Relaxed structures from a DFT study of one Sn atom on free-standing monolayer 1H-WSe2 with O in place of one Se of the upper face

They can include metastable forms and reference structures, such as a clean host or a free molecule. Learned potentials proposed many of the starting structures, and made any amorphous part.

A slab (OSe53SnW27), relaxed in r2SCAN+rVV10:
82
Lattice="14.8463 8.5715 0 -14.8463 8.5715 0 0 0 17" pbc="T T F"
Se 0.023 17.123 5.406
Se -1.641 2.838 5.633
Se 1.686 2.834 5.611
Se 0.022 5.714 5.641
Se -11.532 8.574 5.623
Se 11.565 8.569 5.611
Se 9.902 11.418 5.649
Se -1.618 14.266 5.621
Se 1.657 14.265 5.619
Se -6.58 5.705 5.676
Se -3.284 5.708 5.657
Se 3.32 5.698 5.672
Se 6.618 5.705 5.676
Se -8.233 8.563 5.669
Se -4.932 8.563 5.68
Se -1.632 8.557 5.678
Se 1.673 8.56 5.676
Se 4.969 8.56 5.682
Se 8.272 8.563 5.674
Se -9.871 11.421 5.661
Se -6.578 11.416 5.677
Se -3.276 11.416 5.669
Se 0.019 11.408 5.661
Se 3.314 11.417 5.671
Se 6.613 11.415 5.676
Se -4.934 14.27 5.652
Se 4.971 14.272 5.651
W 13.315 9.427 7.209
W -13.284 9.456 7.217
W 0.022 15.338 7.217
W -3.299 3.793 7.305
W 0.044 3.791 7.277
W 3.308 3.772 7.318
W -1.627 6.635 7.33
W 1.662 6.645 7.331
W -8.243 6.658 7.332
W -4.924 6.653 7.339
W 4.967 6.651 7.344
W 8.28 6.656 7.334
W -9.901 9.517 7.32
W -6.587 9.512 7.343
W -3.279 9.517 7.342
W 0.021 9.513 7.338
W 3.317 9.516 7.344
W 6.623 9.513 7.344
W 9.949 9.52 7.318
W -8.23 12.37 7.339
W -4.921 12.377 7.333
W -1.616 12.385 7.319
W 1.653 12.386 7.32
W 4.959 12.379 7.333
W 8.269 12.365 7.336
W -3.261 15.239 7.286
W 3.297 15.236 7.288
O 0.017 17.123 8.25
Se -1.594 2.762 8.903
Se 1.624 2.755 8.946
Se -11.631 8.57 8.94
Se 11.671 8.567 8.947
Se -1.573 14.354 8.94
Se 1.612 14.354 8.943
Se -4.912 2.838 8.996
Se -9.914 5.723 8.984
Se -6.587 5.704 8.999
Se -3.272 5.675 8.999
Se 0.02 5.661 8.987
Se 3.306 5.675 8.995
Se 6.626 5.705 9.004
Se -1.628 8.547 8.999
Se -8.259 8.563 8.998
Se -4.931 8.56 9.007
Se 1.667 8.551 9.003
Se 4.969 8.559 9.009
Se 8.301 8.566 8.995
Se -9.895 11.408 8.994
Se -6.574 11.423 9.003
Se -3.262 11.438 8.998
Se 0.018 11.434 8.995
Se 3.301 11.44 8.997
Se 6.613 11.424 9.003
Se -4.893 14.293 8.984
Sn -1.628 2.861 11.594

A slab (OSe53SnW27), relaxed in r2SCAN+rVV10:
82
Lattice="14.8463 8.5715 0 -14.8463 8.5715 0 0 0 17" pbc="T T F"
Sn -1.716 2.904 5.482
Se -0.004 17.118 7.921
Se 1.657 2.827 8.128
Se -11.555 8.564 8.132
Se 11.55 8.562 8.127
Se -1.639 14.257 8.132
Se 1.634 14.257 8.128
Se -1.663 2.826 8.177
Se -6.6 5.694 8.187
Se -3.305 5.687 8.175
Se -0.001 5.694 8.158
Se 3.298 5.687 8.181
Se 6.597 5.695 8.184
Se -4.952 8.549 8.19
Se -1.654 8.543 8.187
Se 1.65 8.547 8.184
Se 4.948 8.548 8.189
Se -8.254 8.552 8.177
Se 8.253 8.554 8.181
Se -9.894 11.41 8.17
Se -6.599 11.405 8.184
Se -3.297 11.406 8.177
Se -0.003 11.397 8.168
Se 3.293 11.406 8.178
Se 6.594 11.405 8.184
Se 9.889 11.412 8.166
Se -4.953 14.261 8.161
Se 4.95 14.262 8.159
W -13.304 9.445 9.731
W 13.296 9.413 9.74
W 0.002 15.329 9.73
W -3.321 3.782 9.841
W 0.024 3.779 9.811
W 3.288 3.761 9.83
W -8.264 6.648 9.841
W -1.649 6.624 9.843
W 1.641 6.634 9.843
W 8.258 6.645 9.841
W -9.923 9.506 9.828
W 0 9.502 9.846
W 9.926 9.51 9.83
W -8.251 12.359 9.846
W -4.942 12.366 9.841
W -1.637 12.374 9.828
W 1.632 12.376 9.827
W 4.938 12.368 9.84
W 8.247 12.355 9.849
W -3.283 15.229 9.799
W 3.276 15.225 9.795
W -4.945 6.641 9.854
W 4.946 6.64 9.852
W -6.608 9.501 9.851
W -3.301 9.506 9.851
W 3.295 9.505 9.851
W 6.601 9.502 9.851
O 0.004 17.111 10.772
Se -1.612 2.746 11.44
Se -11.649 8.556 11.449
Se 1.612 2.741 11.463
Se -6.61 5.694 11.51
Se -3.293 5.674 11.518
Se 0 5.66 11.504
Se 3.286 5.665 11.505
Se 6.605 5.694 11.512
Se -1.649 8.54 11.508
Se 1.646 8.543 11.512
Se 4.948 8.549 11.516
Se -8.28 8.553 11.506
Se -4.953 8.551 11.516
Se 8.277 8.553 11.503
Se 11.64 8.553 11.462
Se -9.914 11.397 11.503
Se -6.596 11.412 11.51
Se -3.284 11.428 11.506
Se -0.002 11.423 11.502
Se 3.279 11.429 11.504
Se 6.588 11.412 11.511
Se 9.903 11.395 11.514
Se -4.916 14.281 11.492
Se -1.594 14.342 11.451
Se 1.592 14.342 11.452
Se 4.911 14.283 11.492

A slab (OSe53SnW27), relaxed in r2SCAN+rVV10:
82
Lattice="14.8463 8.5715 0 -14.8463 8.5715 0 0 0 17" pbc="T T F"
Sn 11.469 8.559 5.482
Se -14.828 8.56 7.921
Se -1.642 2.832 8.127
Se 1.678 2.835 8.132
Se -11.531 8.572 8.128
Se -1.621 14.268 8.129
Se 1.65 14.269 8.132
Se -6.582 5.703 8.184
Se -3.283 5.692 8.181
Se 0.018 5.704 8.161
Se 3.319 5.697 8.177
Se 6.619 5.705 8.187
Se -8.233 8.561 8.178
Se -4.931 8.557 8.189
Se -1.635 8.556 8.184
Se 1.668 8.557 8.185
Se 4.965 8.559 8.19
Se 8.267 8.563 8.175
Se 11.565 8.572 8.176
Se -9.874 11.42 8.168
Se -6.578 11.413 8.184
Se -3.278 11.416 8.181
Se 0.016 11.408 8.17
Se 3.311 11.417 8.178
Se 6.613 11.414 8.187
Se 9.906 11.417 8.166
Se -4.933 14.27 8.158
Se 4.969 14.27 8.159
W -1.506 0.895 9.74
W -13.276 9.449 9.73
W 0.013 15.343 9.731
W -6.578 3.797 9.848
W -3.274 3.765 9.829
W 0.015 3.773 9.799
W 3.31 3.776 9.828
W -1.627 6.642 9.841
W 1.664 6.641 9.841
W -11.549 6.666 9.795
W -8.243 6.655 9.84
W 8.283 6.66 9.843
W -9.904 9.515 9.827
W 0.016 9.511 9.846
W 9.909 9.53 9.841
W -8.231 12.365 9.846
W -4.926 12.378 9.844
W -1.615 12.389 9.83
W 1.651 12.385 9.828
W 4.955 12.377 9.841
W -3.262 15.206 9.811
W -4.93 6.648 9.851
W 4.962 6.65 9.851
W -6.586 9.509 9.851
W -3.279 9.513 9.852
W 3.312 9.517 9.851
W 6.62 9.507 9.853
O -14.818 8.557 10.772
Se 11.66 8.567 11.44
Se 1.61 14.355 11.449
Se -4.919 2.842 11.514
Se -1.589 2.759 11.462
Se 1.627 2.754 11.451
Se -6.591 5.704 11.511
Se -3.271 5.672 11.503
Se 0.018 5.661 11.492
Se 3.306 5.674 11.506
Se 6.624 5.703 11.508
Se -1.63 8.549 11.512
Se -11.626 8.566 11.452
Se -8.26 8.561 11.504
Se -4.932 8.557 11.516
Se 1.663 8.55 11.51
Se 4.963 8.558 11.516
Se 8.284 8.56 11.518
Se -9.895 11.406 11.502
Se -6.577 11.419 11.512
Se -3.264 11.437 11.505
Se 0.018 11.432 11.503
Se 3.298 11.439 11.506
Se 6.609 11.422 11.51
Se -4.903 14.286 11.504
Se -1.569 14.349 11.463
Se 4.93 14.293 11.492

A slab (OSe53SnW27), relaxed in r2SCAN+rVV10:
82
Lattice="14.8463 8.5715 0 -14.8463 8.5715 0 0 0 17" pbc="T T F"
Sn 0.007 0.037 5.378
Se -0.001 0.023 8.052
Se -1.665 2.868 8.237
Se 1.662 2.868 8.237
Se -11.552 8.612 8.237
Se 11.549 8.612 8.237
Se -1.634 14.302 8.237
Se 1.632 14.302 8.237
Se -4.957 2.884 8.279
Se 4.955 2.884 8.279
Se -9.9 5.738 8.271
Se -6.601 5.74 8.291
Se -3.303 5.732 8.286
Se -0.001 5.736 8.271
Se 3.3 5.732 8.286
Se 6.599 5.74 8.291
Se 9.898 5.738 8.271
Se -8.252 8.598 8.286
Se -4.95 8.594 8.298
Se -1.652 8.592 8.291
Se 1.65 8.592 8.291
Se 4.948 8.594 8.298
Se 8.25 8.598 8.286
Se -0.001 11.443 8.279
Se -6.597 11.451 8.291
Se -3.295 11.452 8.286
Se 3.293 11.452 8.286
Se 6.594 11.451 8.291
W -0.001 15.353 9.85
W -1.571 0.929 9.85
W 1.568 0.929 9.85
W -3.291 3.812 9.937
W -0.001 3.801 9.907
W 3.288 3.812 9.937
W -11.576 6.705 9.906
W -8.261 6.694 9.949
W -1.649 6.678 9.949
W 1.646 6.678 9.949
W 8.258 6.694 9.949
W 11.573 6.705 9.906
W -9.921 9.548 9.937
W 9.919 9.548 9.937
W -4.941 12.411 9.949
W -1.638 12.422 9.937
W 1.636 12.422 9.937
W 4.938 12.411 9.949
W -6.601 3.833 9.955
W 6.598 3.833 9.955
W -4.948 6.684 9.959
W 4.946 6.684 9.959
W -6.605 9.548 9.959
W -0.001 9.545 9.954
W 6.603 9.548 9.959
W -3.296 9.551 9.959
W 3.294 9.551 9.959
O -0.001 0.023 10.846
Se -1.612 2.796 11.569
Se 1.61 2.796 11.569
Se -4.936 2.872 11.609
Se 4.933 2.872 11.609
Se -6.609 5.739 11.619
Se -3.29 5.712 11.614
Se -0.001 5.694 11.598
Se 3.288 5.712 11.614
Se 6.606 5.739 11.619
Se -9.936 5.758 11.598
Se 9.933 5.758 11.598
Se -11.64 8.603 11.569
Se -8.276 8.598 11.614
Se -4.95 8.594 11.622
Se -1.648 8.585 11.619
Se 1.646 8.585 11.619
Se 4.948 8.594 11.622
Se 8.274 8.598 11.614
Se 11.638 8.603 11.569
Se -6.593 11.458 11.619
Se -3.283 11.473 11.614
Se -0.001 11.468 11.609
Se 3.281 11.473 11.614
Se 6.591 11.458 11.619
Se -1.598 14.384 11.569
Se 1.595 14.384 11.569

A slab (OSe53SnW27), relaxed in r2SCAN+rVV10:
82
Lattice="14.8463 8.5715 0 -14.8463 8.5715 0 0 0 17" pbc="T T F"
Se 14.44 8.346 6.558
Se -1.67 2.84 6.942
Se 9.778 5.654 6.948
Se 3.298 5.98 6.901
Se -8.026 8.45 6.902
Se 11.336 8.51 6.859
Se -1.815 14.146 6.858
Se 1.617 14.289 6.941
Se 1.698 3.109 6.969
Se -9.839 5.69 6.981
Se -6.537 5.651 6.991
Se -3.276 5.684 6.994
Se 6.532 5.707 6.993
Se 0.001 5.789 6.981
Se -11.31 8.5 6.969
Se -4.889 8.521 6.996
Se -1.65 8.577 6.983
Se 8.16 8.556 6.966
Se 1.619 8.669 6.991
Se 4.928 8.661 6.996
Se -6.645 11.387 6.993
Se -3.364 11.372 6.966
Se -0.042 11.442 6.969
Se 6.596 11.437 6.983
Se 9.881 11.398 6.969
Se 3.278 11.476 6.994
Se 4.878 2.825 7.072
Sn 0.905 0.525 8.543
W 12.979 9.39 8.497
W -0.233 15.129 8.496
W -3.293 3.748 8.632
W -0.064 3.888 8.633
W 11.448 6.618 8.563
W 8.178 6.657 8.64
W 9.822 9.477 8.621
W -5 12.337 8.64
W -1.735 12.352 8.62
W 1.592 12.428 8.632
W 3.328 15.156 8.633
W 3.062 1.777 8.675
W 6.583 3.809 8.668
W 3.278 4.286 8.673
W -8.152 6.618 8.666
W -4.909 6.618 8.668
W -1.643 6.686 8.658
W 1.648 6.787 8.666
W 4.931 6.769 8.67
W -9.503 9.28 8.673
W -6.526 9.469 8.671
W -3.286 9.503 8.661
W -0.037 9.569 8.657
W 3.27 9.594 8.667
W 6.58 9.558 8.661
W 8.262 12.338 8.657
W 4.962 12.39 8.658
O 14.314 8.274 9.686
Se -1.637 2.711 10.236
Se 1.522 14.382 10.236
Se 4.883 2.828 10.279
Se 1.669 3.098 10.337
Se -6.536 5.639 10.34
Se -3.263 5.649 10.316
Se -9.867 5.696 10.325
Se 6.562 5.72 10.328
Se 9.844 5.691 10.279
Se -0.008 5.762 10.325
Se -11.336 8.48 10.338
Se -4.879 8.524 10.34
Se 11.464 8.498 10.266
Se -1.647 8.579 10.337
Se 8.205 8.554 10.318
Se 1.609 8.676 10.34
Se 4.936 8.668 10.34
Se -6.619 11.406 10.328
Se -3.342 11.412 10.318
Se 6.599 11.439 10.337
Se 9.91 11.369 10.305
Se -0.052 11.481 10.305
Se 3.254 11.505 10.316
Se -1.762 14.263 10.266
Se 3.295 5.981 10.442
Se -8.026 8.447 10.442

A slab (OSe53SnW27), relaxed in r2SCAN+rVV10:
82
Lattice="14.8463 8.5715 0 -14.8463 8.5715 0 0 0 17" pbc="T T F"
Se 0.17 16.974 6.549
Se -1.655 3.382 6.568
Se 1.926 14.105 6.618
Se 9.685 5.596 6.758
Se -9.767 5.685 6.804
Se 0.036 5.902 6.84
Se 11.361 8.423 6.798
Se -11.485 8.561 6.781
Se -8.246 8.582 6.844
Se 3.397 11.374 6.832
Se -3.319 11.477 6.847
Se 0.023 11.455 6.822
Se -1.638 14.339 6.813
Se 1.617 2.839 6.858
Se -4.919 2.893 6.874
Se 4.905 2.866 6.864
Se -6.556 5.747 6.851
Se 3.271 5.723 6.871
Se 6.515 5.701 6.874
Se -3.328 5.904 6.851
Se 8.213 8.545 6.867
Se 1.68 8.635 6.854
Se 4.965 8.553 6.871
Se -4.966 8.657 6.857
Se -1.649 8.672 6.857
Se -6.672 11.412 6.863
Se 6.658 11.412 6.865
W 0.462 15.049 8.317
W -11.45 6.61 8.43
W 13.285 7.899 8.35
W -13.2 9.391 8.406
Sn -1.628 1.824 8.505
W -6.56 3.845 8.526
W 3.246 3.8 8.526
W 6.541 3.801 8.541
W -3.335 4.035 8.523
W 0.028 4.032 8.506
W 11.185 6.467 8.493
W 8.177 6.615 8.54
W -8.207 6.681 8.51
W -4.968 6.781 8.533
W -1.643 6.794 8.528
W 1.671 6.763 8.535
W -9.91 9.51 8.505
W -6.636 9.539 8.533
W 3.34 9.528 8.532
W 6.604 9.506 8.542
W 9.836 9.545 8.522
W -3.31 9.604 8.527
W 0.026 9.596 8.517
W -5.022 12.364 8.527
W -1.627 12.414 8.48
W 1.741 12.363 8.467
W 5.01 12.377 8.504
W 4.907 6.663 8.55
O 0.246 16.818 9.391
Se -1.561 14.442 10.027
Se 1.563 2.738 10.108
Se 11.495 8.446 10.142
Se -11.589 8.517 10.126
Se 4.884 2.833 10.188
Se -4.917 2.891 10.176
Se -9.839 5.714 10.16
Se 3.254 5.703 10.209
Se 6.525 5.695 10.219
Se -6.578 5.752 10.197
Se -3.326 5.897 10.208
Se 0.03 5.877 10.209
Se -8.279 8.572 10.193
Se 4.956 8.569 10.218
Se 8.24 8.552 10.208
Se -4.962 8.661 10.208
Se -1.639 8.683 10.194
Se 1.667 8.65 10.206
Se -6.662 11.413 10.209
Se 3.359 11.433 10.176
Se 6.638 11.438 10.187
Se -3.281 11.508 10.177
Se 0.032 11.509 10.155
Se 1.819 14.236 10.188
Se -5.113 14.187 10.288
Se -1.657 3.351 10.451

A slab (OSe53SnW27), relaxed in r2SCAN+rVV10:
82
Lattice="14.8463 8.5715 0 -14.8463 8.5715 0 0 0 17" pbc="T T F"
Se 0.063 0.225 6.55
Se 1.67 3.179 6.619
Se -2.1 14.01 6.568
Se -1.67 2.909 6.782
Se 4.916 2.855 6.823
Se 9.718 5.644 6.841
Se -3.307 5.703 6.845
Se -0.038 5.835 6.806
Se 3.3 5.818 6.834
Se -11.597 8.547 6.814
Se -8.278 8.522 6.849
Se 1.873 14.191 6.799
Se 5.159 14.152 6.76
Se -6.545 5.65 6.865
Se 6.529 5.701 6.855
Se -5.013 8.506 6.858
Se 8.256 8.535 6.873
Se 11.581 8.545 6.859
Se -1.698 8.584 6.852
Se 1.637 8.623 6.866
Se 4.959 8.586 6.872
Se -3.447 11.301 6.852
Se -6.684 11.371 6.858
Se -0.043 11.428 6.875
Se 3.342 11.403 6.869
Se 6.654 11.356 6.876
Se 9.913 11.378 6.865
W 1.585 1.439 8.317
W -1.531 1.009 8.407
W 0.002 3.914 8.432
W 1.365 16.12 8.351
W -3.279 3.798 8.506
W 6.525 3.788 8.518
W 3.271 3.889 8.468
W -8.195 6.604 8.528
W -4.942 6.619 8.535
W 8.156 6.629 8.537
W 11.342 6.572 8.507
W -1.681 6.687 8.512
W 1.625 6.713 8.506
W 4.926 6.692 8.534
W -3.386 9.442 8.534
W -9.936 9.519 8.481
W -6.66 9.466 8.528
W -0.048 9.531 8.528
W 3.314 9.529 8.543
W 9.935 9.475 8.527
W -1.824 12.229 8.524
W -5.06 12.315 8.529
W 1.664 12.309 8.523
W 5.031 12.337 8.541
W 8.286 12.328 8.542
Sn -0.764 14.814 8.504
W 3.655 15.016 8.495
W 6.625 9.481 8.552
O 0.161 0.369 9.392
Se -11.724 8.563 10.029
Se -1.58 2.841 10.128
Se 11.696 8.548 10.109
Se 1.786 14.296 10.143
Se 4.865 2.836 10.156
Se 1.61 3.02 10.19
Se -6.551 5.659 10.21
Se -3.282 5.679 10.194
Se 6.523 5.682 10.207
Se 9.744 5.651 10.21
Se -0.027 5.757 10.161
Se 3.268 5.756 10.178
Se -8.324 8.54 10.178
Se -5.018 8.508 10.21
Se 8.282 8.53 10.21
Se -1.691 8.563 10.198
Se 1.624 8.593 10.188
Se 4.95 8.571 10.22
Se -3.441 11.307 10.209
Se -6.698 11.374 10.195
Se -0.044 11.431 10.177
Se 3.322 11.424 10.209
Se 6.654 11.366 10.221
Se 9.952 11.376 10.19
Se 5.118 14.185 10.29
Se -2.072 14.026 10.45

A slab (OSe53SnW27), relaxed in r2SCAN+rVV10:
82
Lattice="14.8463 8.5715 0 -14.8463 8.5715 0 0 0 17" pbc="T T F"
Se -14.841 8.568 5.935
Se -1.652 2.845 6.097
Se 1.662 2.846 6.096
Se -4.948 2.856 6.139
Se -9.894 5.711 6.135
Se -6.595 5.713 6.15
Se -3.296 5.707 6.145
Se 0.005 5.709 6.136
Se 3.307 5.707 6.144
Se 6.606 5.714 6.15
Se -11.544 8.578 6.096
Se -8.244 8.571 6.144
Se 1.657 8.564 6.15
Se 8.256 8.571 6.145
Se 11.556 8.578 6.098
Se -9.888 11.427 6.139
Se -6.589 11.425 6.149
Se -3.29 11.425 6.144
Se 0.006 11.42 6.139
Se 3.301 11.424 6.144
Se 6.6 11.425 6.15
Se -4.942 14.283 6.136
Se -1.635 14.279 6.096
Se 1.645 14.279 6.096
Se -4.943 8.568 6.157
Se -1.646 8.564 6.15
Se 4.954 8.568 6.157
W -1.57 0.906 7.705
W -13.264 9.478 7.704
W 0.006 15.318 7.704
W -6.594 3.807 7.812
W -3.28 3.786 7.793
W 0.005 3.772 7.776
W 3.29 3.787 7.792
W -11.572 6.68 7.775
W -8.252 6.669 7.809
W -4.942 6.657 7.817
W -1.644 6.652 7.81
W 1.655 6.652 7.809
W 4.953 6.657 7.817
W 8.263 6.669 7.81
W -9.916 9.517 7.792
W -6.598 9.523 7.817
W -3.289 9.524 7.817
W 0.006 9.518 7.812
W 3.3 9.524 7.817
W 6.609 9.522 7.817
W 9.927 9.518 7.793
W -8.241 12.378 7.811
W -4.934 12.382 7.809
W -1.635 12.399 7.792
W 1.646 12.4 7.792
W 4.945 12.382 7.809
W -3.264 15.252 7.777
O -14.84 8.567 8.79
Se -1.603 2.765 9.44
Se 1.614 2.764 9.44
Se -11.639 8.576 9.439
Se 11.65 8.576 9.44
Se -1.588 14.362 9.44
Se 1.599 14.362 9.439
Se -4.927 2.844 9.466
Se -9.925 5.729 9.46
Se -6.601 5.712 9.478
Se -3.285 5.684 9.473
Se 0.006 5.673 9.461
Se 3.296 5.684 9.473
Se 6.612 5.711 9.478
Se -8.27 8.573 9.472
Se -4.944 8.568 9.481
Se -1.641 8.56 9.478
Se 1.652 8.56 9.478
Se 4.954 8.568 9.481
Se 8.281 8.573 9.473
Se -9.908 11.415 9.464
Se -6.588 11.431 9.478
Se -3.275 11.446 9.473
Se 0.006 11.444 9.464
Se 3.286 11.446 9.472
Se 6.599 11.431 9.478
Se -4.911 14.3 9.461
Sn -14.84 8.568 11.065

A slab (OSe53SnW27), relaxed in r2SCAN+rVV10:
82
Lattice="14.8463 8.5715 0 -14.8463 8.5715 0 0 0 17" pbc="T T F"
Se 4.973 2.872 6.326
Se 6.592 5.733 6.333
Se 9.882 5.706 6.337
Se 3.3 5.752 6.348
Se -8.215 8.555 6.348
Se -6.586 11.415 6.333
Se -1.635 2.781 6.447
Se -4.933 2.863 6.399
Se 1.67 2.914 6.354
Se -6.591 5.704 6.384
Se -3.281 5.67 6.405
Se -0.007 5.69 6.403
Se -4.925 8.538 6.364
Se -11.488 8.561 6.354
Se -1.636 8.553 6.383
Se 1.643 8.584 6.384
Se 4.93 8.61 6.364
Se 8.232 8.589 6.354
Se 11.539 8.572 6.383
Se -3.292 11.407 6.355
Se 0.012 11.441 6.4
Se 3.268 11.468 6.406
Se 6.588 11.451 6.383
Se -1.653 14.279 6.384
Se 1.59 14.338 6.448
Se 4.924 14.293 6.404
Se 0.075 0.044 6.496
W 1.823 1.052 8.033
W 3.346 3.846 8.002
W 6.616 3.82 7.995
W 11.504 6.643 8.029
W -8.241 6.669 8.042
W 1.654 6.673 8.042
W 4.952 6.692 8.013
W 8.235 6.669 8.005
W -9.843 9.547 8.002
W -6.575 9.515 8.013
W -3.295 9.508 8.033
W 6.586 9.536 8.032
W 9.867 9.515 8.042
W -4.954 12.369 8.006
W -1.673 12.36 8.043
W -3.278 3.774 8.087
W 0.022 3.787 8.075
W -4.938 6.646 8.051
W -11.555 6.698 8.076
W -1.649 6.656 8.063
W 13.158 9.408 8.106
W -0.002 9.525 8.056
W 3.286 9.545 8.052
W 1.629 12.418 8.089
W 4.94 12.388 8.063
W 8.247 12.379 8.055
W -0.121 15.265 8.107
O 14.2 8.2 9.401
Se 1.724 2.941 9.721
Se 4.994 2.884 9.672
Se -9.891 5.723 9.72
Se -6.598 5.714 9.716
Se -3.292 5.696 9.733
Se 0.01 5.715 9.719
Se 3.327 5.736 9.687
Se 6.599 5.719 9.67
Se 9.857 5.692 9.681
Se 11.447 8.522 9.729
Se -11.435 8.595 9.721
Se -8.215 8.586 9.687
Se -4.943 8.564 9.699
Se -1.654 8.57 9.717
Se 1.649 8.573 9.717
Se 4.945 8.581 9.699
Se 8.217 8.558 9.693
Se -6.595 11.427 9.67
Se -3.327 11.409 9.694
Se -0.021 11.43 9.726
Se 3.287 11.445 9.734
Se 6.595 11.427 9.717
Se 9.888 11.411 9.724
Se -1.743 14.225 9.73
Se -1.608 2.771 9.759
Se 1.595 14.368 9.76
Sn -14.101 9 10.674

A slab (OSe53SnW27), relaxed in r2SCAN+rVV10:
82
Lattice="14.8463 8.5715 0 -14.8463 8.5715 0 0 0 17" pbc="T T F"
Se -14.289 8.25 6.262
Se -1.803 3.537 6.468
Se 1.818 2.96 6.81
Se -11.315 8.563 6.899
Se 1.747 14.166 6.906
Se -9.82 5.685 7.045
Se 0.039 5.933 6.977
Se -6.578 5.724 7.122
Se 3.31 5.806 7.067
Se -3.369 5.882 7.065
Se -8.165 8.575 7.093
Se 4.922 8.594 7.139
Se -1.676 8.675 7.143
Se 1.631 8.67 7.118
Se 3.304 11.424 7.112
Se 6.59 11.415 7.12
Se 9.84 11.383 7.099
Se -9.821 11.461 7.055
Se -0.063 11.488 7.139
Se -1.768 14.345 7.15
Sn -0.904 1.428 7.159
Se 9.763 5.646 7.159
Se 6.565 5.731 7.161
Se 8.197 8.541 7.19
Se -4.94 8.637 7.17
Se -6.604 11.425 7.179
Se -3.319 11.486 7.204
Se 11.432 8.432 7.264
W 0.048 3.889 8.438
W -13.099 9.493 8.372
W 0.184 15.306 8.492
W 3.302 3.826 8.646
W -3.349 3.87 8.623
W -11.525 6.676 8.611
W -1.646 6.705 8.727
W 1.636 6.728 8.734
W -9.86 9.529 8.7
W 1.646 12.429 8.743
W 6.567 3.814 8.811
W -8.24 6.68 8.758
W -4.953 6.71 8.807
W 4.904 6.687 8.801
W -6.609 9.523 8.833
W 6.543 9.535 8.818
W -0.011 9.588 8.809
W 3.278 9.554 8.804
W 4.948 12.399 8.764
W 8.237 12.382 8.78
W -1.658 12.484 8.822
W 8.178 6.627 8.872
W 11.256 6.581 8.911
W 9.825 9.515 8.856
W -3.307 9.574 8.854
W -5.007 12.376 8.879
W 13.088 8.614 9.146
O -14.621 8.545 9.447
Se -1.608 2.622 10.028
Se 1.558 2.754 10.117
Se -11.641 8.606 10.233
Se -0.01 5.613 10.3
Se 1.644 14.416 10.32
Se 4.86 2.844 10.389
Se -4.9 2.922 10.409
Se -6.613 5.722 10.447
Se -3.261 5.674 10.387
Se 3.227 5.673 10.395
Se -9.945 5.766 10.377
Se -8.301 8.566 10.445
Se 3.277 11.491 10.439
Se -1.541 14.593 10.363
Se 6.495 5.7 10.504
Se -4.95 8.582 10.509
Se -1.636 8.567 10.461
Se 1.624 8.588 10.458
Se 4.893 8.585 10.484
Se 8.143 8.584 10.505
Se -6.672 11.402 10.515
Se -3.276 11.495 10.521
Se 0.006 11.525 10.461
Se 6.577 11.464 10.458
Se 9.734 5.629 10.625
Se 11.229 8.499 10.738

A slab (OSe53SnW27), relaxed in r2SCAN+rVV10:
82
Lattice="14.8463 8.5715 0 -14.8463 8.5715 0 0 0 17" pbc="T T F"
Se -0.002 0.645 6.262
Se -2.164 13.812 6.469
Se 11.372 8.666 6.81
Se 1.704 3.003 6.907
Se -1.76 3.063 6.9
Se 9.687 5.639 6.978
Se -0.015 5.798 7.046
Se -5.017 2.909 7.056
Se 3.299 5.722 7.114
Se 6.52 5.65 7.12
Se -3.346 5.784 7.094
Se 4.941 8.539 7.14
Se 8.162 8.536 7.069
Se -1.67 8.585 7.124
Se 1.664 8.573 7.121
Se -9.918 11.347 7.14
Se -3.411 11.284 7.066
Se -6.677 11.355 7.145
Se 0.066 11.403 7.1
Se -6.595 5.712 7.181
Se -11.54 8.441 7.151
Se -8.289 8.527 7.205
Se -5.011 8.547 7.172
Se 3.349 11.401 7.191
Se 6.599 11.393 7.163
Se 5.073 14.205 7.16
Sn -0.786 15.647 7.156
Se 1.827 14.258 7.263
W -1.673 1.053 8.372
W 11.453 6.669 8.439
W 1.497 1.078 8.493
W -0.021 3.824 8.612
W 9.88 9.519 8.647
W -1.679 12.308 8.624
W -3.324 3.84 8.701
W 3.258 3.784 8.745
W 8.2 6.626 8.735
W -4.986 12.366 8.728
W 4.931 6.635 8.805
W -4.944 6.659 8.835
W -1.667 6.668 8.76
W 1.633 6.658 8.765
W -9.983 9.467 8.823
W -3.336 9.499 8.808
W 0.003 9.515 8.781
W 3.315 9.471 8.819
W 6.601 9.477 8.802
W -8.299 12.341 8.81
W 8.257 12.353 8.812
W -8.217 6.619 8.88
W -6.64 9.493 8.855
W 1.691 12.325 8.857
W 5.016 12.341 8.873
W 3.516 15.031 8.911
W 0.838 15.599 9.145
O -0.092 0.208 9.447
Se -1.469 14.44 10.029
Se 11.681 8.544 10.117
Se -1.633 2.759 10.234
Se 1.539 2.787 10.321
Se -4.858 14.329 10.301
Se -0.023 5.648 10.379
Se -3.27 5.671 10.446
Se 3.255 5.665 10.44
Se -11.868 8.514 10.364
Se 8.318 8.531 10.396
Se -1.651 8.556 10.448
Se -0.083 11.44 10.409
Se 9.952 11.359 10.39
Se -3.285 11.482 10.388
Se 4.861 2.816 10.462
Se -6.541 5.665 10.516
Se 6.595 5.685 10.46
Se 1.627 8.536 10.459
Se 4.963 8.518 10.485
Se -8.319 8.56 10.522
Se -4.959 8.565 10.511
Se 3.338 11.333 10.505
Se 6.66 11.347 10.505
Se -6.603 11.444 10.463
Se 5.102 14.189 10.626
Se 1.869 14.049 10.738
